Relaxed structures from a DFT study of gaseous GaClI2; name: chlorodiiodogallium

They can include metastable forms and fragments. An ion may have rearranged or come apart. Learned potentials proposed many of the starting structures.

The neutral form of GaClI2 (1 Cl, 1 Ga and 2 I atoms, singlet), relaxed in ωB97X-D3(BJ):
4
pbc="F F F"
Ga -0.056 -0.02 -0.002
Cl -2.079 -0.655 -0.034
I 1.176 -0.113 2.096
I 0.96 0.788 -2.06

The cation of GaClI2 (1 Cl, 1 Ga and 2 I atoms, charge +1, doublet), relaxed in ωB97X-D3(BJ):
4
pbc="F F F"
Ga -0.399 -0.082 0.045
Cl -2.398 -0.507 0.273
I 1.65 -0.048 1.426
I 1.147 0.636 -1.744

The anion of GaClI2 (1 Cl, 1 Ga and 2 I atoms, charge -1, doublet), relaxed in ωB97X-D3(BJ):
4
pbc="F F F"
Ga -0.258 0.6 0.142
Cl -2.028 -0.766 -0.058
I 1.247 -0.372 2.025
I 1.039 0.539 -2.11
